Relaxed structures: I-42d CuInS2(101) on I-42d CuAlSe2(101)

1 cell of CuInS2(101) on 1 of CuAlSe2(101), with [010] along [010]; the film is strained by +1.4% and −0.4% in the plane and −0.6% along its normal. The learned potential PET-MAD placed the film on the substrate, for up to three pairs of terminations. DFT then relaxed up to 6 Å on each side of the interface, with the rest of the substrate held and the rest of the film rigid, and the same atoms of each slab alone.

The interface (10 Al, 20 Cu, 10 In, 20 S and 20 Se atoms), relaxed in r2SCAN+rVV10:
80
Lattice="5.5753 0 0 2.7877 6.1718 0 0 0 61.44" pbc="T T F"
Se 4.197 5.327 6.54
Se 1.351 2.928 7.5
Al 2.342 0.839 7.787
Al 2.795 4.652 8.287
Se 4.282 0.416 9.042
Cu 5.751 2.303 9.482
Se 4.17 4.068 10.196
Cu 5.533 5.962 10.771
Se 1.403 1.677 11.468
Al 2.788 3.53 12.064
Se 6.98 5.387 12.686
Al 5.575 1.073 13.307
Se 4.181 2.926 13.919
Cu 5.575 4.789 14.551
Se 1.382 0.475 15.173
Cu 2.788 2.333 15.795
Se 6.969 4.195 16.427
Al 2.788 6.048 17.038
Se 4.193 1.734 17.66
Al 5.575 3.592 18.282
Se 4.181 5.444 18.893
Cu 2.788 1.135 19.525
Se 1.382 2.993 20.147
Cu 2.788 4.851 20.769
Se 4.181 0.542 21.401
Al 5.575 2.394 22.012
Se 4.193 4.252 22.634
Al 5.575 6.11 23.256
Se 1.394 1.791 23.867
Cu 2.788 3.654 24.499
Se 6.958 5.511 25.121
Cu 5.576 1.19 25.744
Se 4.191 3.068 26.355
Al 5.587 4.909 26.99
Se 1.42 0.595 27.598
Al 2.796 2.462 28.202
Se 6.965 4.294 28.855
Cu 2.838 6.121 29.486
Se 4.256 1.882 29.998
Cu 5.535 3.787 30.793
S 4.115 5.494 31.233
In 2.697 1.258 31.954
S 6.734 3.099 32.594
In 2.701 4.948 33.2
S 4.097 0.695 33.932
Cu 5.484 2.46 34.425
S 4.257 4.308 35.025
Cu 5.507 6.143 35.626
S 1.317 1.743 36.094
In 2.711 3.652 36.851
S 6.74 5.502 37.46
In 5.498 1.181 38.07
S 4.107 3.096 38.83
Cu 5.499 4.874 39.295
S 1.472 0.546 39.908
Cu 2.711 2.389 40.521
S 6.895 4.168 40.986
In 8.286 6.083 41.746
S 3.953 1.761 42.355
In 5.498 3.611 42.964
S 4.107 5.526 43.725
Cu 2.711 1.132 44.189
S 1.472 2.976 44.802
Cu 2.711 4.819 45.416
S 4.108 0.426 45.881
In 5.498 2.341 46.64
S 3.953 4.191 47.25
In 5.498 6.041 47.859
S 1.32 1.784 48.619
Cu 2.711 3.563 49.084
S 7.048 5.406 49.697
Cu 5.49 1.076 50.311
S 4.091 2.844 50.774
In 5.499 4.734 51.519
S 1.231 0.473 52.103
In 2.82 2.269 52.872
S 7.035 4.327 53.449
Cu 5.2 0.301 53.622
Cu 5.515 3.05 54.261
S 4.031 1.664 54.9

The strained slab of I-42d CuInS2(101) alone (10 Cu, 10 In and 20 S atoms), relaxed in r2SCAN+rVV10:
40
Lattice="5.5753 0 0 2.7877 6.1718 0 0 0 38.4" pbc="T T F"
S 4.13 5.452 7.37
S 6.672 3.089 8.572
In 2.323 1.018 8.65
In 2.693 4.823 9.224
S 4.216 0.653 10.13
Cu 5.591 2.497 10.498
S 4.238 4.271 11.136
Cu 5.484 6.108 11.72
S 1.331 1.734 12.233
In 2.711 3.652 12.981
S 6.74 5.502 13.591
In 5.498 1.181 14.2
S 4.107 3.096 14.96
Cu 5.499 4.874 15.425
S 1.472 0.546 16.038
Cu 2.711 2.389 16.651
S 6.895 4.168 17.116
In 8.286 6.083 17.876
S 3.953 1.761 18.485
In 5.498 3.611 19.095
S 4.107 5.526 19.855
Cu 2.711 1.132 20.32
S 1.472 2.976 20.933
Cu 2.711 4.819 21.546
S 4.108 0.426 22.011
In 5.498 2.341 22.771
S 3.953 4.191 23.38
In 5.498 6.041 23.989
S 1.32 1.784 24.75
Cu 2.711 3.563 25.215
S 7.048 5.406 25.828
Cu 5.49 1.076 26.442
S 4.091 2.844 26.905
In 5.499 4.734 27.65
S 1.231 0.473 28.233
In 2.82 2.269 29.002
S 7.035 4.327 29.58
Cu 5.2 0.301 29.753
Cu 5.515 3.05 30.391
S 4.031 1.664 31.03

The interface (10 Al, 20 Cu, 10 In, 20 S and 20 Se atoms), relaxed in r2SCAN+rVV10:
80
Lattice="5.5753 0 0 2.7877 6.1718 0 0 0 61.44" pbc="T T F"
Se 3.804 1.655 6.507
Cu 5.459 0.36 7.292
Cu 5.234 2.908 7.844
Se 4.31 5.214 8.132
Al 2.887 1.017 8.585
Se 1.459 2.843 9.346
Al 2.794 4.758 9.938
Se 4.179 0.419 10.556
Cu 5.575 2.277 11.174
Se 4.17 4.128 11.803
Cu 5.575 5.986 12.425
Se 1.394 1.677 13.057
Al 2.788 3.53 13.668
Se 6.98 5.387 14.29
Al 5.575 1.073 14.912
Se 4.181 2.926 15.524
Cu 5.575 4.789 16.155
Se 1.382 0.475 16.777
Cu 2.788 2.333 17.399
Se 6.969 4.195 18.031
Al 2.788 6.048 18.642
Se 4.193 1.734 19.264
Al 5.575 3.592 19.886
Se 4.181 5.444 20.498
Cu 2.788 1.135 21.13
Se 1.382 2.993 21.751
Cu 2.788 4.851 22.373
Se 4.181 0.542 23.005
Al 5.575 2.394 23.617
Se 4.193 4.252 24.239
Al 5.575 6.11 24.86
Se 1.395 1.791 25.464
Cu 2.769 3.662 26.095
Se 6.959 5.524 26.723
Cu 5.588 1.202 27.35
Se 4.188 3.073 27.948
Al 5.58 4.913 28.584
Se 1.418 0.606 29.207
Al 2.817 2.458 29.803
Se 6.969 4.296 30.432
Cu 5.503 0.078 31.08
S 4.174 1.874 31.528
Cu 5.427 3.648 32.235
S 4.093 5.455 32.701
In 2.685 1.215 33.416
S 6.714 3.056 34.039
In 2.68 4.906 34.66
S 4.082 0.658 35.394
Cu 5.476 2.423 35.875
S 4.241 4.265 36.477
Cu 5.48 6.109 37.09
S 1.301 1.715 37.555
In 2.692 3.63 38.315
S 6.721 5.48 38.924
In 5.479 1.159 39.533
S 4.089 3.074 40.294
Cu 5.48 4.852 40.758
S 1.454 0.524 41.371
Cu 2.692 2.367 41.984
S 6.876 4.146 42.45
In 8.267 6.061 43.209
S 3.934 1.739 43.819
In 5.479 3.589 44.428
S 4.089 5.504 45.188
Cu 2.692 1.11 45.653
S 1.454 2.954 46.266
Cu 2.692 4.797 46.879
S 4.089 0.404 47.344
In 5.479 2.319 48.104
S 3.934 4.169 48.713
In 5.479 6.019 49.323
S 1.314 1.768 50.072
Cu 2.679 3.565 50.58
S 7.008 5.404 51.17
Cu 5.574 1.01 51.808
S 4.198 2.853 52.174
In 5.465 4.849 53.081
In 2.301 2.481 53.649
S 1.077 0.408 53.732
S 6.903 4.222 54.933

The strained slab of I-42d CuInS2(101) alone (10 Cu, 10 In and 20 S atoms), relaxed in r2SCAN+rVV10:
40
Lattice="5.5753 0 0 2.7877 6.1718 0 0 0 38.4" pbc="T T F"
S 4.002 1.862 7.366
Cu 5.49 0.472 7.969
Cu 5.178 3.21 8.652
S 4.207 5.36 8.798
In 2.804 1.22 9.402
S 6.785 3.018 10.155
In 2.692 4.937 10.753
S 4.069 0.656 11.497
Cu 5.477 2.417 11.958
S 4.241 4.265 12.575
Cu 5.48 6.109 13.188
S 1.301 1.715 13.653
In 2.692 3.63 14.413
S 6.721 5.48 15.023
In 5.479 1.159 15.632
S 4.089 3.074 16.392
Cu 5.48 4.852 16.857
S 1.454 0.524 17.47
Cu 2.692 2.367 18.083
S 6.876 4.146 18.548
In 8.267 6.061 19.308
S 3.934 1.739 19.917
In 5.479 3.589 20.527
S 4.089 5.504 21.287
Cu 2.692 1.11 21.752
S 1.454 2.954 22.364
Cu 2.692 4.797 22.978
S 4.089 0.404 23.443
In 5.479 2.319 24.203
S 3.934 4.169 24.812
In 5.479 6.019 25.421
S 1.314 1.768 26.171
Cu 2.679 3.565 26.678
S 7.008 5.404 27.268
Cu 5.574 1.01 27.907
S 4.198 2.853 28.272
In 5.465 4.849 29.18
In 2.301 2.481 29.747
S 1.077 0.408 29.83
S 6.903 4.222 31.032

The interface (10 Al, 20 Cu, 10 In, 20 S and 20 Se atoms), relaxed in r2SCAN+rVV10:
80
Lattice="5.5753 0 0 2.7877 6.1718 0 0 0 64" pbc="T T F"
Se 3.804 1.655 7.673
Cu 5.459 0.36 8.458
Cu 5.234 2.908 9.01
Se 4.31 5.214 9.298
Al 2.887 1.017 9.751
Se 1.459 2.843 10.512
Al 2.794 4.758 11.104
Se 4.179 0.419 11.722
Cu 5.575 2.277 12.34
Se 4.17 4.128 12.969
Cu 5.575 5.986 13.591
Se 1.394 1.677 14.223
Al 2.788 3.53 14.834
Se 6.98 5.387 15.456
Al 5.575 1.073 16.078
Se 4.181 2.926 16.689
Cu 5.575 4.789 17.322
Se 1.382 0.475 17.943
Cu 2.788 2.333 18.565
Se 6.969 4.195 19.197
Al 2.788 6.048 19.808
Se 4.193 1.734 20.43
Al 5.575 3.592 21.052
Se 4.181 5.444 21.664
Cu 2.788 1.135 22.296
Se 1.382 2.993 22.917
Cu 2.788 4.851 23.539
Se 4.181 0.542 24.171
Al 5.575 2.394 24.783
Se 4.193 4.252 25.404
Al 5.575 6.11 26.026
Se 1.39 1.784 26.643
Cu 2.781 3.647 27.26
Se 6.973 5.516 27.882
Cu 5.632 1.173 28.561
Se 4.197 3.047 29.113
Al 5.539 4.948 29.712
Se 1.368 0.55 30.469
Al 2.782 2.388 30.926
Se 7.091 4.384 31.5
S 4.093 1.763 32.691
In 5.448 3.735 33.438
S 3.892 5.532 33.993
In 2.614 1.167 34.649
S 6.852 3.123 35.387
Cu 2.698 4.899 35.826
S 4.223 0.568 36.446
Cu 5.454 2.408 37.073
S 4.066 4.184 37.537
In 5.461 6.097 38.291
S 1.128 1.775 38.901
In 2.673 3.626 39.51
S 6.858 5.54 40.27
Cu 5.462 1.147 40.735
S 4.223 2.99 41.348
Cu 5.461 4.834 41.961
S 1.283 0.441 42.426
In 2.673 2.356 43.186
S 6.703 4.206 43.795
In 8.248 6.056 44.405
S 4.07 1.799 45.165
Cu 5.462 3.577 45.63
S 4.223 5.421 46.243
Cu 2.674 1.092 46.856
S 6.858 2.871 47.321
In 2.673 4.786 48.081
S 3.916 0.464 48.69
In 5.461 2.314 49.3
S 4.07 4.229 50.06
Cu 5.462 6.007 50.524
S 1.435 1.679 51.138
Cu 2.665 3.521 51.752
S 6.842 5.288 52.215
In 5.461 1.007 52.96
S 3.981 2.918 53.543
In 5.57 4.714 54.312
S 1.422 0.599 54.89
Cu 2.375 2.746 55.063
Cu 2.69 5.495 55.701
S 6.781 4.109 56.34
